Relaxed structures from a DFT study of the Au adatom on Al/Au-terminated P21/m AuAl(10-1)

They can include metastable forms and reference structures, such as a clean host or a free molecule. Learned potentials proposed many of the starting structures, and made any amorphous part.

A slab (Al36Au41), relaxed in r2SCAN with the first 32 atoms held:
77
Lattice="6.8401 -8.79 0 6.8401 8.79 0 0 0 25" pbc="T T F"
Al 5.985 -4.92 6.5
Al 9.405 -4.92 6.5
Al 5.985 3.87 6.5
Al 9.405 3.87 6.5
Au 5.985 -7.494 6.945
Au 4.275 -3.016 6.887
Au 7.695 -3.016 6.887
Au 11.115 -3.016 6.887
Au 2.565 1.296 6.945
Au 5.985 1.296 6.945
Au 9.405 1.296 6.945
Au 7.695 5.774 6.887
Au 7.695 -5.652 8.509
Au 4.275 3.138 8.509
Au 7.695 3.138 8.509
Au 11.115 3.138 8.509
Au 2.565 -1.34 8.568
Au 5.985 -1.34 8.568
Au 9.405 -1.34 8.568
Au 5.985 7.45 8.568
Al 0.855 0.564 8.954
Al 4.275 0.564 8.954
Al 7.695 0.564 8.954
Al 11.115 0.564 8.954
Al 4.275 -3.246 9.551
Al 7.695 -3.246 9.551
Al 11.115 -3.246 9.551
Al 7.695 5.544 9.551
Al 5.985 -5.518 10.473
Al 2.565 3.272 10.473
Al 5.985 3.272 10.473
Al 9.405 3.272 10.473
Al 5.975 -0.574 11.08
Al 9.415 -0.574 11.08
Al 2.568 -0.539 11.063
Al 12.822 -0.539 11.063
Au 7.695 -7.401 11.436
Au 7.695 1.324 11.418
Au 4.277 1.379 11.413
Au 11.113 1.379 11.413
Au 2.558 -3.117 11.485
Au 5.992 -3.142 11.513
Au 9.398 -3.142 11.513
Au 5.992 5.673 11.485
Au 4.261 -1.304 13.088
Au 7.695 -1.291 13.118
Au 11.129 -1.304 13.088
Au 6.037 3.011 13.118
Au 9.353 3.011 13.118
Au 7.695 7.54 13.055
Au 5.988 -5.732 13.174
Au 2.562 3.058 13.174
Al 4.223 -3.901 13.458
Al 7.695 -3.862 13.531
Al 4.327 4.889 13.458
Al 7.695 4.94 13.473
Al 4.305 1.108 14.049
Al 11.086 1.108 14.049
Al 7.695 -7.637 14.132
Al 7.695 1.085 14.147
Al 5.89 -1.246 15.206
Al 9.5 -1.247 15.207
Al 2.485 -1.06 15.163
Al 6.065 7.729 15.163
Al 5.691 -4.87 15.777
Al 9.698 -4.868 15.777
Au 3.987 -3.029 15.841
Al 6.122 3.718 15.757
Al 9.269 3.718 15.757
Au 4.563 5.76 15.841
Au 5.879 -7.459 15.933
Au 7.694 -3.011 15.902
Au 2.671 1.332 15.933
Au 7.696 5.767 15.867
Au 5.942 1.206 15.957
Au 9.448 1.206 15.957
Au 7.695 -5.669 17.027

A slab (Al36Au41), relaxed in r2SCAN with the first 32 atoms held:
77
Lattice="6.8401 -8.79 0 6.8401 8.79 0 0 0 25" pbc="T T F"
Al 5.985 -4.92 6.5
Al 9.405 -4.92 6.5
Al 5.985 3.87 6.5
Al 9.405 3.87 6.5
Au 5.985 -7.494 6.945
Au 4.275 -3.016 6.887
Au 7.695 -3.016 6.887
Au 11.115 -3.016 6.887
Au 2.565 1.296 6.945
Au 5.985 1.296 6.945
Au 9.405 1.296 6.945
Au 7.695 5.774 6.887
Au 7.695 -5.652 8.509
Au 4.275 3.138 8.509
Au 7.695 3.138 8.509
Au 11.115 3.138 8.509
Au 2.565 -1.34 8.568
Au 5.985 -1.34 8.568
Au 9.405 -1.34 8.568
Au 5.985 7.45 8.568
Al 0.855 0.564 8.954
Al 4.275 0.564 8.954
Al 7.695 0.564 8.954
Al 11.115 0.564 8.954
Al 4.275 -3.246 9.551
Al 7.695 -3.246 9.551
Al 11.115 -3.246 9.551
Al 7.695 5.544 9.551
Al 5.985 -5.518 10.473
Al 2.565 3.272 10.473
Al 5.985 3.272 10.473
Al 9.405 3.272 10.473
Al 6.064 -0.604 11.061
Al 9.325 -0.604 11.061
Al 2.604 -0.508 11.075
Al 12.786 -0.508 11.075
Au 7.695 -7.39 11.381
Au 4.387 1.345 11.431
Au 11.004 1.346 11.431
Au 2.556 -3.072 11.451
Au 7.695 1.376 11.468
Au 5.994 5.718 11.451
Au 6.065 -3.182 11.564
Au 9.325 -3.181 11.564
Au 4.33 -1.296 13.012
Au 11.059 -1.296 13.012
Au 7.696 7.684 13.033
Au 5.878 -5.783 13.116
Au 2.672 3.007 13.115
Au 6.049 3.187 13.106
Au 9.341 3.187 13.107
Au 7.695 -1.293 13.163
Al 4.291 -3.82 13.488
Al 4.259 4.97 13.488
Al 7.695 5.097 13.453
Al 7.695 -4.013 13.701
Al 7.694 -7.462 14.059
Al 3.95 0.952 14.086
Al 11.44 0.953 14.086
Al 7.695 1.207 14.15
Al 6.008 -0.892 15.201
Al 9.381 -0.892 15.201
Al 3.077 -1.579 15.325
Al 12.313 -1.579 15.325
Au 5.73 1.666 15.702
Au 9.659 1.666 15.702
Al 5.892 4.233 15.762
Al 9.497 4.233 15.762
Au 7.695 6.019 15.773
Al 5.147 -5.771 15.91
Au 4.955 -3.211 15.925
Au 10.434 -3.211 15.924
Au 7.694 -2.741 15.93
Al 3.402 3.02 15.908
Au 2.292 0.671 16.096
Au 13.098 0.671 16.098
Au 7.695 -5.517 16.161

A slab (Al36Au41), relaxed in r2SCAN with the first 32 atoms held:
77
Lattice="6.8401 -8.79 0 6.8401 8.79 0 0 0 25" pbc="T T F"
Al 5.985 -4.92 6.5
Al 9.405 -4.92 6.5
Al 5.985 3.87 6.5
Al 9.405 3.87 6.5
Au 5.985 -7.494 6.945
Au 4.275 -3.016 6.887
Au 7.695 -3.016 6.887
Au 11.115 -3.016 6.887
Au 2.565 1.296 6.945
Au 5.985 1.296 6.945
Au 9.405 1.296 6.945
Au 7.695 5.774 6.887
Au 7.695 -5.652 8.509
Au 4.275 3.138 8.509
Au 7.695 3.138 8.509
Au 11.115 3.138 8.509
Au 2.565 -1.34 8.568
Au 5.985 -1.34 8.568
Au 9.405 -1.34 8.568
Au 5.985 7.45 8.568
Al 0.855 0.564 8.954
Al 4.275 0.564 8.954
Al 7.695 0.564 8.954
Al 11.115 0.564 8.954
Al 4.275 -3.246 9.551
Al 7.695 -3.246 9.551
Al 11.115 -3.246 9.551
Al 7.695 5.544 9.551
Al 5.985 -5.518 10.473
Al 2.565 3.272 10.473
Al 5.985 3.272 10.473
Al 9.405 3.272 10.473
Al 6.022 -0.558 11.041
Al 12.774 -0.564 11.046
Al 9.412 -0.577 11.117
Al 2.571 -0.537 11.098
Au 7.654 -7.433 11.4
Au 4.313 1.387 11.38
Au 11.102 1.371 11.434
Au 2.569 -3.097 11.481
Au 6.014 -3.148 11.503
Au 9.392 -3.127 11.536
Au 7.716 1.349 11.46
Au 5.963 5.641 11.495
Au 4.386 -1.282 13.043
Au 7.578 7.519 13.05
Au 7.62 -1.256 13.137
Au 11.188 -1.321 13.145
Au 2.53 3.026 13.084
Au 9.407 3.041 13.134
Au 6.022 3.068 13.14
Au 6.012 -5.722 13.158
Al 4.272 -3.871 13.469
Al 4.228 4.862 13.528
Al 7.735 4.944 13.463
Al 7.737 -3.859 13.578
Al 4.185 1.131 13.981
Al 0.876 1.125 14.063
Al 11.198 1.122 14.101
Al 7.603 1.144 14.213
Al 2.576 -1.126 14.957
Al 9.432 -1.076 15.134
Al 5.931 -1.064 15.294
Al 5.978 7.599 15.302
Al 6.155 4.005 15.727
Al 5.837 -4.854 15.762
Au 4.175 -2.953 15.842
Al 9.442 3.827 15.805
Au 7.858 5.829 15.847
Au 10.927 -3.074 15.887
Au 7.772 -2.887 15.898
Au 2.576 1.143 15.943
Au 9.461 1.341 15.897
Au 5.718 1.488 15.936
Au 6.059 -7.472 15.958
Al 3.734 3.299 16.612
Au 8.028 -5.493 16.815

A slab (Al36Au41), relaxed in r2SCAN with the first 32 atoms held:
77
Lattice="6.8401 -8.79 0 6.8401 8.79 0 0 0 25" pbc="T T F"
Al 5.985 -4.92 6.5
Al 9.405 -4.92 6.5
Al 5.985 3.87 6.5
Al 9.405 3.87 6.5
Au 5.985 -7.494 6.945
Au 4.275 -3.016 6.887
Au 7.695 -3.016 6.887
Au 11.115 -3.016 6.887
Au 2.565 1.296 6.945
Au 5.985 1.296 6.945
Au 9.405 1.296 6.945
Au 7.695 5.774 6.887
Au 7.695 -5.652 8.509
Au 4.275 3.138 8.509
Au 7.695 3.138 8.509
Au 11.115 3.138 8.509
Au 2.565 -1.34 8.568
Au 5.985 -1.34 8.568
Au 9.405 -1.34 8.568
Au 5.985 7.45 8.568
Al 0.855 0.564 8.954
Al 4.275 0.564 8.954
Al 7.695 0.564 8.954
Al 11.115 0.564 8.954
Al 4.275 -3.246 9.551
Al 7.695 -3.246 9.551
Al 11.115 -3.246 9.551
Al 7.695 5.544 9.551
Al 5.985 -5.518 10.473
Al 2.565 3.272 10.473
Al 5.985 3.272 10.473
Al 9.405 3.272 10.473
Al 12.793 -0.566 11.049
Al 6.04 -0.583 11.078
Al 9.406 -0.594 11.119
Al 2.572 -0.527 11.071
Au 7.656 -7.393 11.378
Au 4.334 1.334 11.415
Au 7.708 1.358 11.407
Au 2.555 -3.099 11.479
Au 5.997 -3.14 11.502
Au 11.096 1.343 11.459
Au 5.951 5.644 11.522
Au 9.434 -3.143 11.551
Au 7.659 7.539 13.014
Au 5.916 -5.7 13.133
Au 4.335 -1.266 13.085
Au 11.172 -1.254 13.133
Au 2.636 3.042 13.058
Au 9.377 3.033 13.125
Au 5.959 3.058 13.13
Au 7.673 -1.336 13.178
Al 4.193 -3.837 13.448
Al 7.729 -3.939 13.502
Al 7.676 4.93 13.476
Al 4.24 4.938 13.694
Al 0.959 1.211 13.968
Al 4.328 1.127 14.11
Al 7.684 1.111 14.062
Al 11.136 1.143 14.195
Al 2.496 -1.046 15.063
Al 9.511 -1.203 15.234
Al 6.302 7.978 15.229
Al 5.952 -1.311 15.291
Al 5.719 -4.677 15.713
Au 3.923 -2.984 15.847
Al 9.249 3.736 15.77
Al 6.1 3.761 15.778
Au 6.184 -7.159 15.889
Au 7.847 -3.101 15.875
Au 2.58 1.287 15.913
Au 7.734 5.795 15.869
Au 4.816 6.166 15.878
Au 6.053 1.182 15.966
Au 9.339 1.237 15.955
Au 3.501 3.854 16.118
Al 7.992 -5.54 16.756

A slab (Al36Au41), relaxed in r2SCAN with the first 32 atoms held:
77
Lattice="6.8401 -8.79 0 6.8401 8.79 0 0 0 25" pbc="T T F"
Al 5.985 -4.92 6.5
Al 9.405 -4.92 6.5
Al 5.985 3.87 6.5
Al 9.405 3.87 6.5
Au 5.985 -7.494 6.945
Au 4.275 -3.016 6.887
Au 7.695 -3.016 6.887
Au 11.115 -3.016 6.887
Au 2.565 1.296 6.945
Au 5.985 1.296 6.945
Au 9.405 1.296 6.945
Au 7.695 5.774 6.887
Au 7.695 -5.652 8.509
Au 4.275 3.138 8.509
Au 7.695 3.138 8.509
Au 11.115 3.138 8.509
Au 2.565 -1.34 8.568
Au 5.985 -1.34 8.568
Au 9.405 -1.34 8.568
Au 5.985 7.45 8.568
Al 0.855 0.564 8.954
Al 4.275 0.564 8.954
Al 7.695 0.564 8.954
Al 11.115 0.564 8.954
Al 4.275 -3.246 9.551
Al 7.695 -3.246 9.551
Al 11.115 -3.246 9.551
Al 7.695 5.544 9.551
Al 5.985 -5.518 10.473
Al 2.565 3.272 10.473
Al 5.985 3.272 10.473
Al 9.405 3.272 10.473
Al 2.619 -0.564 11.047
Al 9.37 -0.558 11.04
Al 5.978 -0.577 11.118
Al 12.819 -0.537 11.098
Au 7.737 -7.434 11.398
Au 4.289 1.37 11.437
Au 11.077 1.387 11.381
Au 2.587 -3.148 11.495
Au 5.998 -3.127 11.537
Au 9.376 -3.148 11.503
Au 7.676 1.349 11.459
Au 5.98 5.693 11.48
Au 11.004 -1.283 13.044
Au 7.81 7.52 13.048
Au 6.022 -5.763 13.082
Au 7.774 -1.255 13.134
Au 5.987 3.04 13.134
Au 9.367 3.069 13.141
Au 4.203 -1.321 13.151
Au 2.534 3.066 13.158
Al 4.322 -3.93 13.526
Al 4.277 4.915 13.466
Al 7.656 4.947 13.463
Al 7.652 -3.856 13.581
Al 11.212 1.132 13.983
Al 7.67 -7.665 14.062
Al 4.189 1.123 14.105
Al 7.791 1.145 14.212
Al 5.974 7.665 14.958
Al 5.971 -1.078 15.132
Al 2.565 -1.197 15.302
Al 9.463 -1.058 15.294
Al 9.24 4.012 15.727
Al 9.556 -4.861 15.76
Au 11.213 -2.953 15.838
Al 5.942 3.824 15.804
Au 5.978 -7.646 15.948
Au 4.473 -3.074 15.882
Au 7.631 -2.888 15.902
Au 5.933 1.338 15.895
Au 9.676 1.494 15.935
Au 7.526 5.827 15.851
Au 2.484 1.312 15.96
Al 4.819 -5.49 16.617
Au 7.367 -5.494 16.825

A slab (Al36Au41), relaxed in r2SCAN with the first 32 atoms held:
77
Lattice="6.8401 -8.79 0 6.8401 8.79 0 0 0 25" pbc="T T F"
Al 5.985 -4.92 6.5
Al 9.405 -4.92 6.5
Al 5.985 3.87 6.5
Al 9.405 3.87 6.5
Au 5.985 -7.494 6.945
Au 4.275 -3.016 6.887
Au 7.695 -3.016 6.887
Au 11.115 -3.016 6.887
Au 2.565 1.296 6.945
Au 5.985 1.296 6.945
Au 9.405 1.296 6.945
Au 7.695 5.774 6.887
Au 7.695 -5.652 8.509
Au 4.275 3.138 8.509
Au 7.695 3.138 8.509
Au 11.115 3.138 8.509
Au 2.565 -1.34 8.568
Au 5.985 -1.34 8.568
Au 9.405 -1.34 8.568
Au 5.985 7.45 8.568
Al 0.855 0.564 8.954
Al 4.275 0.564 8.954
Al 7.695 0.564 8.954
Al 11.115 0.564 8.954
Al 4.275 -3.246 9.551
Al 7.695 -3.246 9.551
Al 11.115 -3.246 9.551
Al 7.695 5.544 9.551
Al 5.985 -5.518 10.473
Al 2.565 3.272 10.473
Al 5.985 3.272 10.473
Al 9.405 3.272 10.473
Al 2.524 -0.591 11.081
Al 12.866 -0.59 11.081
Al 5.969 -0.549 11.092
Al 9.421 -0.549 11.091
Au 7.695 -7.411 11.413
Au 4.212 1.337 11.4
Au 11.177 1.338 11.4
Au 7.695 1.369 11.398
Au 2.576 -3.148 11.533
Au 5.988 -3.112 11.511
Au 9.403 -3.113 11.511
Au 5.974 5.642 11.532
Au 6.015 -5.698 13.147
Au 4.284 -1.246 13.138
Au 11.109 -1.246 13.137
Au 7.698 -1.138 13.063
Au 5.861 2.992 13.095
Au 9.528 2.992 13.096
Au 2.533 3.091 13.147
Au 7.693 7.455 13.135
Al 7.694 4.793 13.439
Al 4.295 -3.825 13.538
Al 7.694 -3.759 13.51
Al 4.254 4.964 13.537
Al 0.853 1.098 14.048
Al 4.153 1.167 14.074
Al 11.236 1.167 14.073
Al 7.695 1.412 14.073
Al 2.488 -1.145 15.285
Al 6.058 7.645 15.286
Al 9.874 -1.384 15.45
Al 5.508 -1.385 15.457
Al 6.2 3.424 15.686
Al 9.184 3.423 15.687
Al 5.911 -4.884 15.79
Al 9.475 -4.884 15.79
Au 7.692 -3.024 15.915
Au 7.692 5.62 15.862
Au 6.117 -7.422 15.978
Au 3.858 -3.304 15.991
Au 7.691 -0.183 15.988
Au 2.43 1.368 15.978
Au 4.685 5.489 15.989
Au 5.258 1.137 16.328
Au 10.126 1.136 16.324

A slab (Al36Au41), relaxed in r2SCAN with the first 32 atoms held:
77
Lattice="6.8401 -8.79 0 6.8401 8.79 0 0 0 25" pbc="T T F"
Al 5.985 -4.92 6.5
Al 9.405 -4.92 6.5
Al 5.985 3.87 6.5
Al 9.405 3.87 6.5
Au 5.985 -7.494 6.945
Au 4.275 -3.016 6.887
Au 7.695 -3.016 6.887
Au 11.115 -3.016 6.887
Au 2.565 1.296 6.945
Au 5.985 1.296 6.945
Au 9.405 1.296 6.945
Au 7.695 5.774 6.887
Au 7.695 -5.652 8.509
Au 4.275 3.138 8.509
Au 7.695 3.138 8.509
Au 11.115 3.138 8.509
Au 2.565 -1.34 8.568
Au 5.985 -1.34 8.568
Au 9.405 -1.34 8.568
Au 5.985 7.45 8.568
Al 0.855 0.564 8.954
Al 4.275 0.564 8.954
Al 7.695 0.564 8.954
Al 11.115 0.564 8.954
Al 4.275 -3.246 9.551
Al 7.695 -3.246 9.551
Al 11.115 -3.246 9.551
Al 7.695 5.544 9.551
Al 5.985 -5.518 10.473
Al 2.565 3.272 10.473
Al 5.985 3.272 10.473
Al 9.405 3.272 10.473
Al 2.54 -0.552 11.106
Al 5.998 -0.594 11.084
Al 9.392 -0.594 11.084
Al 12.85 -0.552 11.106
Au 7.695 -7.404 11.398
Au 4.295 1.348 11.384
Au 11.095 1.348 11.383
Au 7.695 1.365 11.377
Au 5.976 -3.164 11.531
Au 9.415 -3.164 11.531
Au 2.534 -3.096 11.523
Au 6.016 5.694 11.523
Au 7.695 -1.364 13.115
Au 4.253 -1.269 13.126
Au 11.139 -1.269 13.126
Au 6.005 3.047 13.114
Au 9.385 3.046 13.114
Au 5.887 -5.824 13.16
Au 2.663 2.966 13.16
Au 7.696 7.608 13.331
Al 7.695 -4.01 13.454
Al 4.242 -3.859 13.498
Al 4.309 4.931 13.498
Al 7.695 4.939 13.484
Al 7.695 1.077 13.984
Al 7.695 -7.512 14.073
Al 4.438 1.144 14.055
Al 10.953 1.144 14.055
Al 5.991 -1.208 15.216
Al 9.399 -1.208 15.215
Al 2.711 -1.169 15.34
Al 12.681 -1.169 15.339
Al 5.968 -5.218 15.735
Al 9.422 -5.218 15.735
Au 7.695 -3.19 15.823
Al 6.004 3.787 15.761
Al 9.387 3.787 15.761
Au 4.384 -3.185 15.926
Au 11.007 -3.185 15.926
Au 7.696 5.766 15.858
Au 6.222 1.262 16.011
Au 9.169 1.261 16.011
Au 3.459 1.1 16.348
Au 11.933 1.1 16.347
Au 7.696 -6.947 16.538

A slab (Al36Au41), relaxed in r2SCAN with the first 32 atoms held:
77
Lattice="6.8401 -8.79 0 6.8401 8.79 0 0 0 25" pbc="T T F"
Al 5.985 -4.92 6.5
Al 9.405 -4.92 6.5
Al 5.985 3.87 6.5
Al 9.405 3.87 6.5
Au 5.985 -7.494 6.945
Au 4.275 -3.016 6.887
Au 7.695 -3.016 6.887
Au 11.115 -3.016 6.887
Au 2.565 1.296 6.945
Au 5.985 1.296 6.945
Au 9.405 1.296 6.945
Au 7.695 5.774 6.887
Au 7.695 -5.652 8.509
Au 4.275 3.138 8.509
Au 7.695 3.138 8.509
Au 11.115 3.138 8.509
Au 2.565 -1.34 8.568
Au 5.985 -1.34 8.568
Au 9.405 -1.34 8.568
Au 5.985 7.45 8.568
Al 0.855 0.564 8.954
Al 4.275 0.564 8.954
Al 7.695 0.564 8.954
Al 11.115 0.564 8.954
Al 4.275 -3.246 9.551
Al 7.695 -3.246 9.551
Al 11.115 -3.246 9.551
Al 7.695 5.544 9.551
Al 5.985 -5.518 10.473
Al 2.565 3.272 10.473
Al 5.985 3.272 10.473
Al 9.405 3.272 10.473
Al 2.591 -0.594 11.11
Al 9.406 -0.571 11.1
Al 12.823 -0.566 11.084
Al 5.972 -0.549 11.062
Au 7.719 -7.428 11.382
Au 4.263 1.351 11.412
Au 7.697 1.378 11.371
Au 11.126 1.362 11.397
Au 2.591 -3.141 11.545
Au 5.985 -3.114 11.508
Au 9.392 -3.128 11.526
Au 5.976 5.652 11.508
Au 6.02 -5.737 13.119
Au 7.633 -1.238 13.119
Au 9.454 2.984 13.144
Au 7.669 7.466 13.097
Au 4.41 -1.249 13.246
Au 11.104 -1.244 13.151
Au 2.551 3.016 13.15
Au 5.937 2.984 13.173
Al 4.257 4.922 13.436
Al 4.302 -3.883 13.484
Al 7.715 -3.842 13.524
Al 7.697 4.847 13.456
Al 7.616 -7.687 14.011
Al 7.691 1.248 13.999
Al 4.122 1.158 14.126
Al 11.194 1.162 14.077
Al 2.558 -1.194 15.161
Al 9.186 -1.074 15.272
Al 6.083 7.528 15.256
Al 6.096 -1.483 15.375
Al 6.017 -4.979 15.745
Al 9.423 3.529 15.735
Al 5.948 3.948 15.682
Au 10.959 -2.931 15.777
Al 2.895 3.553 15.794
Au 4.129 -3.193 15.9
Au 7.879 5.585 15.883
Au 6.041 -7.549 16.016
Au 7.987 -3.34 15.981
Au 2.123 1.12 16.115
Au 7.283 0.557 16.337
Au 10.029 1.176 16.32
Au 4.854 1.844 16.442

A slab (Al36Au41), relaxed in r2SCAN with the first 32 atoms held:
77
Lattice="6.8401 -8.79 0 6.8401 8.79 0 0 0 25" pbc="T T F"
Al 5.985 -4.92 6.5
Al 9.405 -4.92 6.5
Al 5.985 3.87 6.5
Al 9.405 3.87 6.5
Au 5.985 -7.494 6.945
Au 4.275 -3.016 6.887
Au 7.695 -3.016 6.887
Au 11.115 -3.016 6.887
Au 2.565 1.296 6.945
Au 5.985 1.296 6.945
Au 9.405 1.296 6.945
Au 7.695 5.774 6.887
Au 7.695 -5.652 8.509
Au 4.275 3.138 8.509
Au 7.695 3.138 8.509
Au 11.115 3.138 8.509
Au 2.565 -1.34 8.568
Au 5.985 -1.34 8.568
Au 9.405 -1.34 8.568
Au 5.985 7.45 8.568
Al 0.855 0.564 8.954
Al 4.275 0.564 8.954
Al 7.695 0.564 8.954
Al 11.115 0.564 8.954
Al 4.275 -3.246 9.551
Al 7.695 -3.246 9.551
Al 11.115 -3.246 9.551
Al 7.695 5.544 9.551
Al 5.985 -5.518 10.473
Al 2.565 3.272 10.473
Al 5.985 3.272 10.473
Al 9.405 3.272 10.473
Al 2.584 -0.563 11.084
Al 5.983 -0.553 11.065
Al 9.407 -0.553 11.066
Al 12.806 -0.562 11.084
Au 7.695 -7.469 11.432
Au 7.695 1.346 11.429
Au 4.279 1.383 11.403
Au 11.111 1.383 11.403
Au 2.557 -3.121 11.512
Au 5.995 -3.129 11.494
Au 9.396 -3.129 11.494
Au 5.993 5.67 11.511
Au 6.035 -5.778 13.13
Au 4.335 -1.311 13.094
Au 7.694 -1.263 13.106
Au 11.056 -1.31 13.096
Au 2.515 3.012 13.131
Au 6.047 3.047 13.127
Au 9.343 3.046 13.127
Au 7.695 7.539 13.143
Al 4.279 -3.937 13.457
Al 7.695 -3.855 13.49
Al 4.272 4.855 13.457
Al 7.695 4.974 13.559
Al 4.319 1.127 14.016
Al 11.071 1.129 14.018
Al 7.694 -7.65 14.208
Al 7.696 1.134 14.173
Al 2.654 -1.218 15.139
Al 5.898 7.569 15.14
Al 6.038 -1.145 15.239
Al 9.348 -1.147 15.238
Al 6.014 -5.014 15.755
Al 9.372 -5.013 15.757
Au 4.365 -3.075 15.84
Au 11.023 -3.075 15.84
Al 5.919 3.814 15.766
Al 9.472 3.81 15.764
Au 7.693 -3.085 15.902
Au 2.75 1.315 15.967
Au 5.91 1.304 15.954
Au 9.48 1.3 15.958
Au 12.64 1.313 15.97
Au 7.698 5.597 16.017
Au 0.856 -0.54 16.82

A slab (Al36Au41), relaxed in r2SCAN with the first 32 atoms held:
77
Lattice="6.8401 -8.79 0 6.8401 8.79 0 0 0 25" pbc="T T F"
Al 5.985 -4.92 6.5
Al 9.405 -4.92 6.5
Al 5.985 3.87 6.5
Al 9.405 3.87 6.5
Au 5.985 -7.494 6.945
Au 4.275 -3.016 6.887
Au 7.695 -3.016 6.887
Au 11.115 -3.016 6.887
Au 2.565 1.296 6.945
Au 5.985 1.296 6.945
Au 9.405 1.296 6.945
Au 7.695 5.774 6.887
Au 7.695 -5.652 8.509
Au 4.275 3.138 8.509
Au 7.695 3.138 8.509
Au 11.115 3.138 8.509
Au 2.565 -1.34 8.568
Au 5.985 -1.34 8.568
Au 9.405 -1.34 8.568
Au 5.985 7.45 8.568
Al 0.855 0.564 8.954
Al 4.275 0.564 8.954
Al 7.695 0.564 8.954
Al 11.115 0.564 8.954
Al 4.275 -3.246 9.551
Al 7.695 -3.246 9.551
Al 11.115 -3.246 9.551
Al 7.695 5.544 9.551
Al 5.985 -5.518 10.473
Al 2.565 3.272 10.473
Al 5.985 3.272 10.473
Al 9.405 3.272 10.473
Al 2.526 -0.536 11.041
Al 9.446 -0.538 11.042
Al 5.985 -0.587 11.104
Al 12.823 -0.573 11.082
Au 7.659 -7.416 11.425
Au 4.282 1.338 11.426
Au 7.691 1.335 11.426
Au 11.149 1.375 11.427
Au 2.556 -3.137 11.486
Au 5.984 -3.12 11.522
Au 9.415 -3.137 11.487
Au 5.984 5.661 11.51
Au 4.08 -1.288 13.109
Au 7.887 -1.288 13.11
Au 11.091 -1.286 13.107
Au 2.55 3.038 13.124
Au 5.992 3.012 13.112
Au 9.414 3.039 13.126
Au 7.72 7.505 13.102
Au 5.989 -5.707 13.151
Al 4.258 -3.857 13.547
Al 4.286 4.893 13.484
Al 7.686 4.901 13.488
Al 7.714 -3.853 13.551
Al 7.707 -7.658 14.102
Al 11.103 1.134 14.103
Al 4.264 1.158 14.107
Al 7.705 1.155 14.112
Al 5.983 -1.148 14.739
Al 5.989 7.679 15.194
Al 2.429 -1.198 15.285
Al 9.536 -1.195 15.286
Al 9.548 -5.025 15.767
Al 5.987 -4.915 15.818
Al 5.985 3.675 15.759
Al 9.272 3.77 15.767
Au 5.985 -7.438 15.918
Au 11.246 -3.094 15.89
Au 7.565 5.692 15.898
Au 4.108 -3.159 15.986
Au 7.872 -3.166 15.993
Au 5.981 1.201 16.003
Au 2.573 1.257 15.964
Au 9.399 1.261 15.968
Au 5.994 -1.41 17.133

A slab (Al36Au41), relaxed in r2SCAN with the first 32 atoms held:
77
Lattice="6.8401 -8.79 0 6.8401 8.79 0 0 0 25" pbc="T T F"
Al 5.985 -4.92 6.5
Al 9.405 -4.92 6.5
Al 5.985 3.87 6.5
Al 9.405 3.87 6.5
Au 5.985 -7.494 6.945
Au 4.275 -3.016 6.887
Au 7.695 -3.016 6.887
Au 11.115 -3.016 6.887
Au 2.565 1.296 6.945
Au 5.985 1.296 6.945
Au 9.405 1.296 6.945
Au 7.695 5.774 6.887
Au 7.695 -5.652 8.509
Au 4.275 3.138 8.509
Au 7.695 3.138 8.509
Au 11.115 3.138 8.509
Au 2.565 -1.34 8.568
Au 5.985 -1.34 8.568
Au 9.405 -1.34 8.568
Au 5.985 7.45 8.568
Al 0.855 0.564 8.954
Al 4.275 0.564 8.954
Al 7.695 0.564 8.954
Al 11.115 0.564 8.954
Al 4.275 -3.246 9.551
Al 7.695 -3.246 9.551
Al 11.115 -3.246 9.551
Al 7.695 5.544 9.551
Al 5.985 -5.518 10.473
Al 2.565 3.272 10.473
Al 5.985 3.272 10.473
Al 9.405 3.272 10.473
Al 2.618 -0.564 11.046
Al 9.368 -0.558 11.041
Al 5.978 -0.578 11.117
Al 12.819 -0.537 11.098
Au 7.737 -7.434 11.4
Au 4.289 1.371 11.434
Au 11.078 1.388 11.38
Au 2.587 -3.149 11.495
Au 5.998 -3.128 11.537
Au 9.376 -3.148 11.503
Au 7.674 1.348 11.46
Au 5.981 5.693 11.481
Au 11.004 -1.283 13.043
Au 7.812 7.521 13.049
Au 6.021 -5.764 13.083
Au 4.202 -1.322 13.147
Au 7.772 -1.256 13.137
Au 5.986 3.041 13.134
Au 9.365 3.068 13.14
Au 2.535 3.068 13.157
Al 4.322 -3.931 13.527
Al 4.277 4.917 13.467
Al 7.655 4.947 13.463
Al 7.652 -3.858 13.58
Al 11.206 1.132 13.98
Al 7.674 -7.663 14.066
Al 4.19 1.122 14.099
Al 7.788 1.145 14.215
Al 5.975 7.666 14.957
Al 5.962 -1.077 15.133
Al 2.567 -1.191 15.302
Al 9.462 -1.062 15.294
Al 9.235 4.007 15.728
Al 9.555 -4.855 15.761
Au 11.217 -2.954 15.839
Al 5.949 3.826 15.804
Au 7.529 5.83 15.849
Au 5.971 -7.644 15.944
Au 4.462 -3.071 15.883
Au 7.624 -2.886 15.899
Au 5.926 1.34 15.895
Au 9.675 1.491 15.936
Au 2.493 1.317 15.96
Al 4.819 -5.485 16.613
Au 7.364 -5.492 16.817
